Relaxed structures from a DFT study of an O vacancy near the interface of amorphous HfO2 on amorphous InGaZnO4

They can include metastable forms and reference structures, such as a clean host or a free molecule. Learned potentials proposed many of the starting structures, and made any amorphous part.

A periodic cell (Ga40Hf80In40O319Zn40), relaxed in HSE06:
519
Lattice="11 11 0 -11 11 0 0 0 26.3517" pbc="T T T"
O -4.961 8.392 0.071
O 6.064 8.403 0.122
O -3.073 12.067 0.065
O 7.922 12.08 0.067
In 1.714 9.373 0.231
In 1.703 20.268 0.263
O 4.367 5.735 0.431
O 4.365 16.697 0.406
O -5.819 11.088 0.488
O 5.191 11.098 0.505
Ga 0.867 4.276 0.706
O -7.567 8.258 0.656
O 3.421 8.31 0.68
Ga 0.803 15.282 0.768
In -1.38 2.068 0.939
O -0.565 5.619 0.9
O -0.683 16.51 0.882
Zn -5.829 13.026 1.004
In -1.361 13.022 0.979
Zn 5.186 13.034 1.028
O 0.201 8.006 1.116
O 0.201 18.882 1.16
Zn -4.038 7.462 1.549
O -3.382 9.736 1.486
O 7.681 9.788 1.516
Zn 6.978 7.431 1.585
O -3.829 5.388 1.66
O -3.786 16.355 1.704
In -6.163 9.544 1.798
In -1.328 9.492 1.848
In 4.856 9.561 1.821
In -9.126 11.988 1.906
O 1.852 16.361 1.934
In -1.304 20.446 1.889
O 0.72 21.248 1.857
O 0.711 2.771 1.969
O 1.84 5.283 1.972
O 0.802 10.266 1.992
Zn -3.767 11.566 1.989
O 0.663 13.829 2.046
Zn 7.268 11.599 2.05
In 1.848 12.067 2.053
Ga -2.02 5.478 2.193
In 3.638 6.569 2.18
O -7.39 13.127 2.224
O 3.611 13.174 2.244
In 3.633 17.593 2.164
O -2.232 7.407 2.279
Ga -1.976 16.418 2.305
O -2.231 18.409 2.325
Ga 0.608 6.684 2.379
O -4.462 13.378 2.409
O 6.547 13.392 2.427
Ga 0.66 17.692 2.537
O -1.773 3.653 2.619
O -1.724 11.673 2.61
O 9.228 11.889 2.711
O -5.647 7.735 2.754
O 5.351 7.731 2.767
O -7.805 10.407 2.816
O -1.803 14.538 2.788
Zn 2.949 3.753 2.936
O 3.221 10.46 2.887
Zn 2.913 14.828 2.91
Zn -4.833 15.218 2.919
Zn 6.177 15.214 2.915
O 1.993 7.671 3.077
O 1.984 18.793 3.138
O -5.146 10.829 3.386
O 5.872 10.819 3.405
O 4.479 4.905 3.478
Ga 1.752 9.428 3.476
O 4.505 15.932 3.463
O -0.55 5.898 3.618
Ga -9.378 9.582 3.581
Zn -6.773 11.893 3.71
Zn 4.311 11.971 3.714
O -0.563 16.856 3.652
In 0.097 3.828 3.78
Zn -3.03 13.391 3.833
Zn 8.143 13.442 3.843
O -0.709 9.171 3.9
O -0.702 20.265 3.946
O -9.79 11.583 4.09
In 0.031 14.583 4.12
O 1.039 12.056 4.192
O -3.368 5.973 4.529
In -1.901 7.528 4.509
In -0.81 11.16 4.535
O -3.367 16.982 4.532
In -1.883 18.557 4.529
O 1.98 4.01 4.605
In 10.186 11.351 4.601
O 2.002 15.11 4.577
In -5.216 7.19 4.725
In 5.784 7.208 4.742
Ga -4.145 10.383 4.825
Ga 6.853 10.373 4.867
O 3.671 6.905 4.961
O 7.291 8.641 4.999
O -3.705 8.652 4.958
O 3.696 17.879 4.983
O -4.284 14.299 5.07
O 6.79 14.271 5.055
O -0.786 2.643 5.201
O -2.786 11.732 5.168
O 2.058 9.505 5.314
O 8.183 11.659 5.264
O -8.946 9.435 5.437
O -7.265 12.647 5.404
O 3.756 12.715 5.397
In 3.594 4.914 5.552
In 3.629 15.879 5.561
Ga -3.757 4.817 5.91
Ga -3.771 15.843 5.914
In 1.997 11.675 6.048
Ga 2.983 8.11 6.12
In -9 11.607 6.088
Zn -5.615 13.183 6.096
Zn 5.437 13.174 6.082
Ga -7.983 8.056 6.165
O -5.366 5.633 6.32
O 5.612 5.66 6.312
O -4.972 11.109 6.315
O 5.978 11.105 6.333
O -1.126 7.489 6.47
O -0.055 10.711 6.465
O -1.075 18.495 6.473
O -0.046 21.744 6.508
O -6.231 8.519 6.731
O 4.726 8.524 6.724
Zn 0.315 8.786 6.816
Ga -0.319 14.171 6.769
Zn 0.379 19.796 6.779
Ga -0.362 3.065 6.944
Ga -3.26 12.02 7.053
Ga 7.737 11.992 7.101
O 1.786 7.483 7.342
O 0.055 4.781 7.449
O -2.693 4.904 7.416
O -2.697 15.946 7.411
O 1.833 18.474 7.422
Ga -6.109 10.191 7.465
Ga 4.852 10.192 7.472
O 0.997 1.93 7.601
O 3.269 4.557 7.564
Ga -1.268 6.097 7.611
O 0.971 12.951 7.56
O -1.787 13.232 7.603
O 3.282 15.55 7.583
O 0.051 15.784 7.629
Ga -1.243 17.119 7.634
Zn -5.441 6.999 7.728
Zn 5.526 7.016 7.73
O -7.861 10.726 7.7
O 3.086 10.701 7.651
O -4.528 13.274 7.7
O 6.471 13.259 7.722
O -1.806 2.188 7.772
Zn 1.722 5.657 8.094
O 8.444 10.621 8.105
O -2.539 10.65 8.05
Zn 1.74 16.654 8.129
In 10.388 11.407 8.442
In -0.604 11.477 8.378
O -3.808 7.33 8.69
O 7.155 7.333 8.699
O 0.556 9.569 8.832
In -3.203 3.469 8.943
In -3.166 14.48 8.901
O 0.584 20.569 8.859
O 5.713 10.445 9.043
O -5.245 10.456 9.031
Zn 2.002 13.325 9.128
Zn 2.029 2.284 9.157
Ga 2.341 10.03 9.234
Ga 4.196 4.571 9.25
O 4.486 6.472 9.26
O -0.769 6.698 9.341
In -3.444 9.247 9.253
In 7.526 9.234 9.289
Ga -8.628 10.02 9.257
Ga 4.204 15.57 9.262
O 4.516 17.473 9.268
Zn -5.488 12.434 9.45
O -0.81 17.749 9.373
Zn 5.491 12.423 9.464
O -7.067 13.721 9.536
O 3.919 13.72 9.541
O -7.369 8.938 10.022
O 3.592 8.94 10.007
O -4.9 15.516 9.985
O 6.101 15.508 10.008
O 2.377 5.431 10.103
Ga -0.128 8.371 10.076
O 2.408 16.442 10.136
Ga -0.127 19.387 10.104
O 2.125 11.514 10.239
O -8.839 11.496 10.277
O -3.801 12.993 10.26
O 7.172 12.974 10.303
O -0.902 0.948 10.401
O -0.919 11.959 10.353
In -4.674 6.635 10.543
In 6.307 6.628 10.546
Ga 3.135 7.167 10.549
O -2.002 3.99 10.616
O -1.75 9.062 10.6
O -2.031 15.006 10.626
Ga 3.158 18.174 10.558
O -1.756 20.088 10.63
Ga -1.388 5.715 10.794
Ga -1.403 16.73 10.803
O 1.358 2.779 10.942
O 1.349 13.799 10.928
O 1.363 7.919 11.066
O -4.525 8.808 11.072
O 6.441 8.803 11.089
Ga -6.086 9.877 11.111
Ga 4.877 9.871 11.104
O 1.38 18.934 11.08
O -5.96 11.706 11.292
O 4.998 11.696 11.298
In -2.663 11.713 11.361
In 8.342 11.694 11.378
Zn 0.625 11.645 11.523
Ga 1.694 4.435 11.627
O -2.838 6.464 11.614
Zn -10.345 11.646 11.555
In -7.615 12.877 11.565
In 3.35 12.879 11.55
Ga 1.692 15.445 11.637
O -2.854 17.475 11.629
Zn -4.192 14.417 11.671
Zn 6.775 14.378 11.708
O -0.012 5.23 11.907
O -6.451 6.765 11.886
O 4.526 6.759 11.869
O -0.021 16.237 11.908
O 3.477 3.948 12.145
O 3.47 14.942 12.166
In -1.143 3.267 12.478
In -2.44 8.481 12.535
O 0.283 9.979 12.541
In -1.141 14.279 12.48
In -2.437 19.481 12.56
O 0.287 20.977 12.558
O 4.21 9.44 12.788
O -6.759 9.458 12.791
Ga 4.457 5.248 12.885
O -3.066 13.206 12.881
O 7.941 13.196 12.898
Ga 4.458 16.245 12.888
Ga 1.034 8.351 12.951
O -2.938 10.542 12.993
O 8.041 10.536 13.014
Ga 1.043 19.349 12.961
O -4.823 15.556 13.148
O -0.219 1.593 13.191
O -0.226 12.591 13.169
O 6.177 15.548 13.158
O -0.629 7.515 13.349
O -8.359 12.052 13.314
O 2.626 12.052 13.307
O 1.994 6.729 13.441
O 1.996 17.72 13.449
O -0.625 18.517 13.359
Zn -5.489 8.28 13.494
Zn 5.514 8.304 13.496
O 1.158 3.945 13.594
O 1.141 14.942 13.593
Zn -3.255 5.827 13.725
Zn -3.266 16.832 13.728
O -3.78 7.664 13.834
O 7.214 7.672 13.853
Zn -0.706 10.752 13.942
O -1.62 4.638 13.988
Zn 10.307 10.752 13.96
O -1.626 15.643 13.993
Hf 0.218 5.757 14.123
Zn -7.735 10.356 14.149
Zn 3.248 10.36 14.141
Hf 0.213 16.756 14.131
Hf 1.435 2.153 14.463
Hf 1.425 13.147 14.462
Hf -3.581 11.992 14.611
Hf 7.424 11.984 14.625
O 4.25 5.541 14.712
O 1.834 8.882 14.736
O 4.253 16.537 14.717
O 1.845 19.878 14.74
O -5.345 13.278 15.074
O 5.656 13.273 15.08
Hf 2.981 7.17 15.256
O -6.29 8.228 15.328
O 4.71 8.233 15.332
Hf 2.982 18.159 15.264
O -2.034 10.907 15.36
O 8.975 10.904 15.372
Hf -5.343 15.256 15.401
Hf 5.662 15.252 15.401
O -10.324 11.332 15.509
O 0.666 11.335 15.502
O -3.663 5.212 15.677
O -4.904 10.849 15.722
O 6.095 10.845 15.731
O -2.566 13.374 15.706
O 8.444 13.372 15.713
O -3.667 16.213 15.681
O 1.642 5.698 15.812
O -8.118 13.638 15.848
O 2.871 13.632 15.847
O 1.639 16.691 15.82
O 0.105 2.8 15.937
O -0.8 6.027 15.913
O 0.089 13.802 15.932
O -0.804 17.026 15.92
O -7.649 10.762 16.057
O 3.341 10.763 16.052
Hf -1.815 4.285 16.19
Hf -1.819 15.284 16.194
Hf -6.467 12.277 16.529
Hf 4.528 12.274 16.53
Hf -0.994 1.168 16.566
Hf -1.004 12.166 16.559
Hf -9.688 9.749 16.716
Hf 1.314 9.755 16.714
Hf -5.154 9.049 16.775
Hf 5.849 9.045 16.781
O 7.518 8.042 16.943
O -3.483 8.051 16.931
O 2.405 7.876 17.131
O -0.188 8.268 17.132
O 2.405 18.87 17.136
O -0.188 19.265 17.137
O -5.614 15.283 17.337
O 5.387 15.282 17.337
Hf 0.603 6.42 17.438
Hf 0.6 17.416 17.447
Hf 1.767 3.352 17.485
Hf 1.763 14.352 17.486
O -0.114 4.344 17.649
O -0.116 15.343 17.653
O -0.509 10.613 17.795
O 10.488 10.609 17.801
O -5.899 7.416 17.91
O 5.1 7.416 17.914
O -2.689 4.615 17.955
O -5.142 12.476 18.048
O 5.851 12.472 18.05
O -2.69 15.618 17.96
Hf -1.955 8.751 18.131
Hf -1.953 19.749 18.141
Hf -4.255 6.107 18.153
Hf -4.25 17.111 18.155
O -1.667 1.967 18.294
O -1.668 12.97 18.291
O -7.522 13.282 18.263
O 3.473 13.283 18.263
O -8.739 10.266 18.353
O 2.262 10.27 18.355
O 2.106 5.15 18.545
O -5.895 9.925 18.517
O 5.107 9.924 18.521
O -3.037 10.397 18.547
O 7.961 10.395 18.557
O 2.102 16.148 18.552
O 1.038 1.986 18.666
O 1.034 12.991 18.673
Hf -7.454 8.502 19.011
Hf 3.55 8.505 19.016
O -2.867 7.182 19.196
Hf -5.774 14.215 19.159
Hf 5.22 14.212 19.158
O -2.87 18.184 19.212
Hf -1.167 3.752 19.292
O -0.407 6.14 19.316
Hf -1.165 14.751 19.297
O -0.412 17.139 19.323
Hf -1.311 11.397 19.635
Hf 9.68 11.393 19.639
O -5.163 5.288 19.695
O 1.674 7.769 19.687
Hf -4.68 11.249 19.742
Hf -8.435 11.841 19.684
Hf 2.559 11.843 19.692
O -5.163 16.293 19.698
O 1.666 18.769 19.69
Hf 6.316 11.25 19.751
O -1.009 8.996 19.954
O -1.011 20.001 19.962
O -4.159 13.508 20.189
O 6.836 13.498 20.184
Hf 1.377 5.762 20.366
O -6.437 12.267 20.373
O 4.556 12.268 20.378
Hf 1.376 16.765 20.373
O -2.364 4.75 20.522
O -2.363 15.75 20.528
O -8.004 9.916 20.616
O 3.004 9.921 20.618
O -10.466 11.169 20.614
O 0.538 11.163 20.614
O -1.281 2.176 20.736
O 0.418 4.03 20.721
O -6.742 7.587 20.654
O 4.266 7.594 20.661
O -1.27 13.174 20.734
O 0.413 15.036 20.736
O -6.823 14.821 20.797
O 4.174 14.82 20.797
Hf -1.742 6.651 20.901
O -2.884 11.158 20.91
O 8.114 11.155 20.922
Hf -1.748 17.646 20.915
Hf 0.802 9.118 21.031
Hf 0.802 20.121 21.036
O -5.003 9.905 21.432
O 5.996 9.913 21.447
O -8.721 12.992 21.389
O 2.272 12.992 21.403
Hf 4.669 5.715 21.588
Hf 4.664 16.713 21.595
Hf -3.468 3.543 21.747
O 0.159 7.017 21.739
O 0.151 18.014 21.747
Hf -3.466 14.55 21.757
Hf 0.384 2.22 21.867
O -3.073 7.804 21.855
Hf 0.381 13.233 21.887
O -3.066 18.805 21.88
O 2.546 5.92 21.977
O 2.539 16.925 21.983
Hf -6.813 9.211 22.246
O -4.496 5.202 22.278
Hf 4.191 9.225 22.257
Hf -6.868 13.317 22.323
Hf 4.128 13.328 22.328
O -4.499 16.21 22.286
Hf -3.093 9.753 22.366
Hf 7.912 9.758 22.39
O 2.084 8.678 22.599
O -0.92 9.533 22.563
O 2.074 19.672 22.603
O -0.917 20.538 22.576
O -2.06 5.593 22.839
O -6.944 11.21 22.84
O 4.05 11.228 22.86
O -4.826 13.428 22.903
O 6.173 13.424 22.902
O -2.07 16.579 22.862
O -5.919 7.372 23.078
O 5.082 7.389 23.096
O -2.247 2.845 23.211
O 4.142 4.268 23.214
O -2.236 13.828 23.205
O 4.137 15.269 23.217
O 0.601 0.793 23.449
Hf 1.54 6.951 23.435
Hf 1.514 17.95 23.449
O 0.414 3.369 23.524
O 0.588 11.803 23.47
O 0.423 14.372 23.548
Hf -3.747 6.708 23.559
Hf -3.759 17.714 23.574
O -2.491 11.093 24.009
O 8.524 11.089 24.027
O -3.748 8.755 24.088
O 7.246 8.763 24.112
Hf -1.313 4.4 24.317
O -7.755 13.076 24.29
O 3.249 13.111 24.317
Hf -1.304 15.376 24.329
Hf -0.603 10.385 24.362
Hf -0.586 21.378 24.378
O -7.029 9.249 24.486
O 3.97 9.276 24.511
O 0.101 6.006 24.574
O -4.881 11.31 24.6
O 6.135 11.309 24.61
Hf -3.642 12.961 24.552
Hf 7.36 12.966 24.556
O 0.079 16.992 24.598
O 2.954 6.348 24.701
O 2.935 17.317 24.69
O -5.098 5.855 24.876
O 0.625 8.625 24.888
Hf -6.88 11.215 24.87
Hf 4.141 11.243 24.889
O -5.128 16.85 24.895
O 0.619 19.591 24.908
Hf 1.199 2.039 24.986
Hf 1.201 13.016 25.034
Hf 3.988 4.361 25.173
O -2.479 6.375 25.23
Hf 3.926 15.327 25.18
Hf -6.427 7.397 25.289
Hf 4.575 7.436 25.32
O -2.529 17.383 25.256
O -2.831 3.649 25.489
O -2.84 14.643 25.47
Hf -0.824 7.267 25.839
Hf -3.726 9.994 25.761
Hf 7.304 10.008 25.792
O -5.487 14.097 25.786
O 5.499 14.087 25.781
O -0.183 0.773 25.921
O -0.304 3.316 25.928
O -1.7 9.226 25.88
O -0.32 14.239 25.946
Hf -0.851 18.22 25.888
O -1.68 20.213 25.899
O 2.243 3.665 25.983
O -0.152 11.69 25.968
O 2.192 14.661 26.03
O -8.618 11.332 26.126
Zn -4.246 4.755 26.237
O 2.402 11.38 26.151
Zn -4.177 15.799 26.244
